Relaxed surfaces of PbAs2O6 (P-31m)

Miller indices refer to the conventional cell with roughly a = 4.9 Å, c = 5.5 Å. A slab's termination, or an adsorbate's site, needn't be the most stable one. Unless it was free, the lattice is the bulk crystal's, which may come from another functional.

A (0001) slab (8 As, 24 O and 4 Pb atoms), relaxed in r2SCAN:
36
Lattice="4.8892 0 0 0 8.4683 0 0 0 25.4754" pbc="T T F"
Pb 4.88 0 7.631
O 1.847 0 8.91
O 3.96 1.575 8.95
O 1.502 2.586 8.938
O 1.502 5.883 8.938
O 3.96 6.894 8.95
O 4.306 4.234 8.976
As 2.418 1.447 9.991
As 0.025 2.859 9.962
As 0.025 5.609 9.962
As 2.418 7.022 9.991
O 2.985 0 10.967
O 0.928 1.625 11.033
O 3.397 2.599 10.995
O 3.397 5.869 10.995
O 0.928 6.843 11.033
O 0.589 4.234 11.052
Pb 4.867 0 12.746
Pb 2.467 4.234 12.729
O 1.856 0 14.423
O 1.516 2.609 14.443
O 1.516 5.859 14.443
O 3.937 1.635 14.481
O 4.349 4.234 14.509
O 3.937 6.833 14.481
As 2.42 1.375 15.513
As 0.027 2.788 15.484
As 0.027 5.681 15.484
As 2.42 7.093 15.513
O 3.028 0 16.499
O 0.942 1.648 16.538
O 3.373 2.66 16.526
O 3.373 5.809 16.526
O 0.942 6.82 16.538
O 0.598 4.234 16.565
Pb 2.454 4.234 17.845

A (0001) slab with H added as an adsorbate (16 As, 1 H, 48 O and 8 Pb atoms, net moment 0.5 μB), relaxed in r2SCAN with the first 50 atoms held:
73
Lattice="4.8892 8.4683 0 -4.8892 8.4683 0 0 0 25.4754" pbc="T T F"
Pb -0.01 8.468 6.381
Pb 4.88 8.468 6.381
O -0.583 4.234 7.726
O -3.387 5.883 7.688
O 1.502 5.883 7.688
O -0.929 6.894 7.7
O 3.96 6.894 7.7
O -3.043 8.468 7.66
O 1.847 8.468 7.66
O -0.929 10.043 7.7
O 3.96 10.043 7.7
O -3.387 11.054 7.688
O 1.502 11.054 7.688
O -0.583 12.702 7.726
As 0.025 2.859 8.712
As 0.025 5.609 8.712
As -2.472 7.022 8.741
As 2.418 7.022 8.741
As -2.472 9.915 8.741
As 2.418 9.915 8.741
As 0.025 11.327 8.712
As 0.025 14.078 8.712
O -1.492 2.599 9.745
O -1.492 5.869 9.745
O -1.904 8.468 9.717
O 2.985 8.468 9.717
O -1.492 11.067 9.745
O -1.492 14.338 9.745
O 0.928 1.625 9.783
O 0.589 4.234 9.802
O 0.928 6.843 9.783
O 0.928 10.094 9.783
O 0.589 12.702 9.802
O 0.928 15.311 9.783
Pb -2.423 4.234 11.479
Pb -0.022 8.468 11.496
Pb 4.867 8.468 11.496
Pb -2.423 12.702 11.479
O -3.373 5.859 13.193
O 1.516 5.859 13.193
O -0.952 6.833 13.231
O 3.937 6.833 13.231
O -3.033 8.468 13.173
O 1.856 8.468 13.173
O -0.952 10.103 13.231
O 3.937 10.103 13.231
O -3.373 11.077 13.193
O 1.516 11.077 13.193
O -0.54 4.234 13.259
O -0.54 12.702 13.259
As 0.04 2.816 14.243
As 2.406 7.016 14.205
As 2.406 9.92 14.205
As 0.04 14.12 14.243
As 0.007 5.68 14.259
As -2.473 7.096 14.262
As -2.473 9.84 14.262
As 0.007 11.256 14.259
O 0.896 1.603 15.269
O -1.526 2.672 15.271
O 0.632 4.244 15.307
O -1.532 5.818 15.294
O 0.96 6.865 15.273
O -1.872 8.468 15.257
O 3.103 8.472 15.305
O 0.96 10.071 15.273
O -1.532 11.119 15.294
O 0.632 12.692 15.307
O -1.525 14.266 15.272
O 0.898 15.332 15.27
H 4.084 8.476 15.367
Pb -2.379 4.237 16.709
Pb -2.378 12.7 16.711

A (0001) slab with H added as an adsorbate (16 As, 1 H, 48 O and 8 Pb atoms, net moment 0.5 μB), relaxed in r2SCAN with the first 50 atoms held:
73
Lattice="4.8892 8.4683 0 -4.8892 8.4683 0 0 0 25.4754" pbc="T T F"
Pb -0.01 8.468 6.381
Pb 4.88 8.468 6.381
O -0.583 4.234 7.726
O -3.387 5.883 7.688
O 1.502 5.883 7.688
O -0.929 6.894 7.7
O 3.96 6.894 7.7
O -3.043 8.468 7.66
O 1.847 8.468 7.66
O -0.929 10.043 7.7
O 3.96 10.043 7.7
O -3.387 11.054 7.688
O 1.502 11.054 7.688
O -0.583 12.702 7.726
As 0.025 2.859 8.712
As 0.025 5.609 8.712
As -2.472 7.022 8.741
As 2.418 7.022 8.741
As -2.472 9.915 8.741
As 2.418 9.915 8.741
As 0.025 11.327 8.712
As 0.025 14.078 8.712
O -1.492 2.599 9.745
O -1.492 5.869 9.745
O -1.904 8.468 9.717
O 2.985 8.468 9.717
O -1.492 11.067 9.745
O -1.492 14.338 9.745
O 0.928 1.625 9.783
O 0.589 4.234 9.802
O 0.928 6.843 9.783
O 0.928 10.094 9.783
O 0.589 12.702 9.802
O 0.928 15.311 9.783
Pb -2.423 4.234 11.479
Pb -0.022 8.468 11.496
Pb 4.867 8.468 11.496
Pb -2.423 12.702 11.479
O -3.373 5.859 13.193
O 1.516 5.859 13.193
O -0.952 6.833 13.231
O 3.937 6.833 13.231
O -3.033 8.468 13.173
O 1.856 8.468 13.173
O -0.952 10.103 13.231
O 3.937 10.103 13.231
O -3.373 11.077 13.193
O 1.516 11.077 13.193
O -0.54 4.234 13.259
O -0.54 12.702 13.259
As -2.482 7.011 14.195
As -2.482 9.926 14.195
As 0.003 2.792 14.257
As 0.044 5.658 14.253
As 2.415 7.096 14.265
As 2.415 9.84 14.265
As 0.045 11.279 14.253
As 0.003 14.145 14.256
O -1.52 2.649 15.295
O 0.631 4.215 15.306
O -1.528 5.797 15.275
O 0.931 6.828 15.29
O -3.929 6.864 15.273
O -1.812 8.469 15.311
O 3.024 8.468 15.254
O -3.929 10.073 15.273
O 0.931 10.109 15.29
O -1.528 11.139 15.276
O 0.631 12.722 15.306
O -1.52 14.288 15.295
H -2.348 8.468 16.121
Pb -2.383 4.208 16.701
Pb -2.383 12.729 16.701

A (0001) slab with H added as an adsorbate (16 As, 1 H, 48 O and 8 Pb atoms, net moment 0.5 μB), relaxed in r2SCAN with the first 50 atoms held:
73
Lattice="4.8892 8.4683 0 -4.8892 8.4683 0 0 0 25.4754" pbc="T T F"
Pb -0.01 8.468 6.381
Pb 4.88 8.468 6.381
O -0.583 4.234 7.726
O -3.387 5.883 7.688
O 1.502 5.883 7.688
O -0.929 6.894 7.7
O 3.96 6.894 7.7
O -3.043 8.468 7.66
O 1.847 8.468 7.66
O -0.929 10.043 7.7
O 3.96 10.043 7.7
O -3.387 11.054 7.688
O 1.502 11.054 7.688
O -0.583 12.702 7.726
As 0.025 2.859 8.712
As 0.025 5.609 8.712
As -2.472 7.022 8.741
As 2.418 7.022 8.741
As -2.472 9.915 8.741
As 2.418 9.915 8.741
As 0.025 11.327 8.712
As 0.025 14.078 8.712
O -1.492 2.599 9.745
O -1.492 5.869 9.745
O -1.904 8.468 9.717
O 2.985 8.468 9.717
O -1.492 11.067 9.745
O -1.492 14.338 9.745
O 0.928 1.625 9.783
O 0.589 4.234 9.802
O 0.928 6.843 9.783
O 0.928 10.094 9.783
O 0.589 12.702 9.802
O 0.928 15.311 9.783
Pb -2.423 4.234 11.479
Pb -0.022 8.468 11.496
Pb 4.867 8.468 11.496
Pb -2.423 12.702 11.479
O -3.373 5.859 13.193
O 1.516 5.859 13.193
O -0.952 6.833 13.231
O 3.937 6.833 13.231
O -3.033 8.468 13.173
O 1.856 8.468 13.173
O -0.952 10.103 13.231
O 3.937 10.103 13.231
O -3.373 11.077 13.193
O 1.516 11.077 13.193
O -0.54 4.234 13.259
O -0.54 12.702 13.259
As -0.018 2.838 14.199
As -2.4 9.827 14.211
As 0.025 14.15 14.238
As 0.042 5.682 14.254
As -2.457 7.071 14.261
As 2.427 7.087 14.262
As 2.399 9.85 14.259
As 0.031 11.28 14.254
O -1.862 8.465 15.248
O 3.066 8.484 15.24
O 0.861 1.539 15.329
O -1.533 2.666 15.274
O 0.639 4.179 15.301
O -1.518 5.798 15.286
O 0.951 6.83 15.298
O -3.962 6.872 15.272
O 0.923 10.105 15.289
O -1.569 11.121 15.277
O 0.62 12.715 15.311
O -1.513 14.284 15.283
H 0.356 0.698 15.418
Pb -2.409 4.234 16.684
Pb -2.343 12.744 16.725

A (0001) slab (16 As, 48 O and 8 Pb atoms), relaxed in HSE06+D4 with the first 50 atoms held:
72
Lattice="4.8892 8.4683 0 -4.8892 8.4683 0 0 0 25.4754" pbc="T T F"
Pb -0.01 8.468 6.381
Pb 4.88 8.468 6.381
O -0.583 4.234 7.726
O -3.387 5.883 7.688
O 1.502 5.883 7.688
O -0.929 6.894 7.7
O 3.96 6.894 7.7
O -3.043 8.468 7.66
O 1.847 8.468 7.66
O -0.929 10.043 7.7
O 3.96 10.043 7.7
O -3.387 11.054 7.688
O 1.502 11.054 7.688
O -0.583 12.702 7.726
As 0.025 2.859 8.712
As 0.025 5.609 8.712
As -2.472 7.022 8.741
As 2.418 7.022 8.741
As -2.472 9.915 8.741
As 2.418 9.915 8.741
As 0.025 11.327 8.712
As 0.025 14.078 8.712
O -1.492 2.599 9.745
O -1.492 5.869 9.745
O -1.904 8.468 9.717
O 2.985 8.468 9.717
O -1.492 11.067 9.745
O -1.492 14.338 9.745
O 0.928 1.625 9.783
O 0.589 4.234 9.802
O 0.928 6.843 9.783
O 0.928 10.094 9.783
O 0.589 12.702 9.802
O 0.928 15.311 9.783
Pb -2.423 4.234 11.479
Pb -0.022 8.468 11.496
Pb 4.867 8.468 11.496
Pb -2.423 12.702 11.479
O -3.373 5.859 13.193
O 1.516 5.859 13.193
O -0.952 6.833 13.231
O 3.937 6.833 13.231
O -3.033 8.468 13.173
O 1.856 8.468 13.173
O -0.952 10.103 13.231
O 3.937 10.103 13.231
O -3.373 11.077 13.193
O 1.516 11.077 13.193
O -0.54 4.234 13.259
O -0.54 12.702 13.259
As 0.027 2.788 14.22
As 0.027 5.68 14.22
As -2.469 7.092 14.249
As 2.42 7.092 14.249
As -2.469 9.844 14.249
As 2.42 9.844 14.249
As 0.027 11.257 14.22
As 0.027 14.148 14.22
O -1.514 2.659 15.25
O -1.514 5.81 15.25
O -1.87 8.468 15.226
O 3.019 8.468 15.226
O -1.514 11.127 15.25
O -1.514 14.278 15.25
O 0.947 1.658 15.265
O 0.598 4.234 15.286
O 0.947 6.811 15.265
O 0.947 10.126 15.265
O 0.598 12.702 15.286
O 0.947 15.279 15.265
Pb -2.437 4.234 16.553
Pb -2.437 12.702 16.553

A (0001) slab with H added as an adsorbate (16 As, 1 H, 48 O and 8 Pb atoms, net moment 1 μB), relaxed in HSE06+D4 with the first 50 atoms held:
73
Lattice="4.8892 8.4683 0 -4.8892 8.4683 0 0 0 25.4754" pbc="T T F"
Pb -0.01 8.468 6.381
Pb 4.88 8.468 6.381
O -0.583 4.234 7.726
O -3.387 5.883 7.688
O 1.502 5.883 7.688
O -0.929 6.894 7.7
O 3.96 6.894 7.7
O -3.043 8.468 7.66
O 1.847 8.468 7.66
O -0.929 10.043 7.7
O 3.96 10.043 7.7
O -3.387 11.054 7.688
O 1.502 11.054 7.688
O -0.583 12.702 7.726
As 0.025 2.859 8.712
As 0.025 5.609 8.712
As -2.472 7.022 8.741
As 2.418 7.022 8.741
As -2.472 9.915 8.741
As 2.418 9.915 8.741
As 0.025 11.327 8.712
As 0.025 14.078 8.712
O -1.492 2.599 9.745
O -1.492 5.869 9.745
O -1.904 8.468 9.717
O 2.985 8.468 9.717
O -1.492 11.067 9.745
O -1.492 14.338 9.745
O 0.928 1.625 9.783
O 0.589 4.234 9.802
O 0.928 6.843 9.783
O 0.928 10.094 9.783
O 0.589 12.702 9.802
O 0.928 15.311 9.783
Pb -2.423 4.234 11.479
Pb -0.022 8.468 11.496
Pb 4.867 8.468 11.496
Pb -2.423 12.702 11.479
O -3.373 5.859 13.193
O 1.516 5.859 13.193
O -0.952 6.833 13.231
O 3.937 6.833 13.231
O -3.033 8.468 13.173
O 1.856 8.468 13.173
O -0.952 10.103 13.231
O 3.937 10.103 13.231
O -3.373 11.077 13.193
O 1.516 11.077 13.193
O -0.54 4.234 13.259
O -0.54 12.702 13.259
As 2.409 6.997 14.206
As -2.463 7.101 14.242
As 2.416 9.915 14.179
As 0.006 11.249 14.241
As 0.038 14.126 14.226
As 0.05 2.845 14.259
As 0.015 5.658 14.271
As -2.475 9.857 14.261
O 0.901 1.607 15.24
O 0.965 6.871 15.24
O -1.88 8.477 15.23
O 0.976 10.079 15.239
O 3.359 11.115 15.248
O 0.663 12.689 15.239
O 0.914 15.319 15.242
O 0.579 4.253 15.291
O -1.536 5.837 15.269
O 3.092 8.463 15.261
O -1.499 11.122 15.272
O -1.498 14.27 15.251
H 4.065 8.468 15.36
Pb -2.428 4.234 16.629
Pb -1.946 12.69 16.968
